Relaxed crystal structures

RbTiO3 (C2/m), relaxed in r2SCAN:
{"group": "C2/m", "cell": {"a": 11.669, "b": 3.789, "c": 7.38, "beta": 101.84}, "sites": [["Rb", "4i", 0.3904, 0, 0.1341], ["Ti", "4i", 0.1542, 0, 0.3974], ["O", "4i", 0.0128, 0, 0.6011], ["O", "4i", 0.1463, 0, 0.164], ["O", "4i", 0.3233, 0, 0.5254]]}

RbTiO3 (P-1), relaxed in r2SCAN:
{"group": "P-1", "cell": {"a": 5.899, "b": 7.71, "c": 7.449, "alpha": 90.19, "beta": 98.83, "gamma": 70.75}, "sites": [["Rb", "2i", 0.8017, 0.3201, 0.6624], ["Rb", "2i", 0.7961, 0.7827, 0.6591], ["Ti", "2i", 0.299, 0.9223, 0.913], ["Ti", "2i", 0.2978, 0.4282, 0.9142], ["O", "1a", 0, 0, 0], ["O", "1c", 0, 0.5, 0], ["O", "2i", 0.6378, 0.8378, 0.0087], ["O", "2i", 0.6491, 0.3399, 0.0069], ["O", "2i", 0.2464, 0.4404, 0.6804], ["O", "2i", 0.267, 0.0253, 0.6738], ["O", "2i", 0.2659, 0.8357, 0.6736]]}

Tl2Ti2O5 (C2/m), relaxed in r2SCAN:
{"group": "C2/m", "cell": {"a": 11.288, "b": 3.798, "c": 6.848, "beta": 96.51}, "sites": [["Tl", "4i", 0.3856, 0, 0.1225], ["Ti", "4i", 0.1493, 0, 0.4089], ["O", "2c", 0, 0, 0.5], ["O", "4i", 0.1449, 0, 0.153], ["O", "4i", 0.3187, 0, 0.5282]]}

TiOI2 (Cmc21), relaxed in r2SCAN:
{"group": "Cmc2_1", "cell": {"a": 14.911, "b": 8.348, "c": 5.834}, "sites": [["Ti", "4a", 0, 0.1235, 0.25], ["O", "4a", 0, 0.013, 0.9867], ["I", "8b", 0.1419, 0.2966, 0.2704]]}

Cu2Ti2O5 (P-1), relaxed in r2SCAN:
{"group": "P-1", "cell": {"a": 5.578, "b": 3.772, "c": 7.46, "alpha": 75.04, "beta": 92.06, "gamma": 69.97}, "sites": [["Cu", "1b", 0, 0, 0.5], ["Cu", "1f", 0.5, 0, 0.5], ["Ti", "2i", 0.296, 0.9054, 0.899], ["O", "1a", 0, 0, 0], ["O", "2i", 0.2431, 1.0643, 0.6432], ["O", "2i", 0.6187, 0.6525, 0.0737]]}

Cu4Ti3O8 (R-3m), relaxed in r2SCAN:
{"group": "R-3m", "cell": {"a": 5.984, "c": 17.034}, "sites": [["Cu", "3a", 0, 0, 0], ["Cu", "9e", 0.5, 0, 0], ["Ti", "9d", 0.5, 0, 0.5], ["O", "6c", 0, 0, 0.106], ["O", "18h", 0.5148, 0.4852, 0.1066]]}
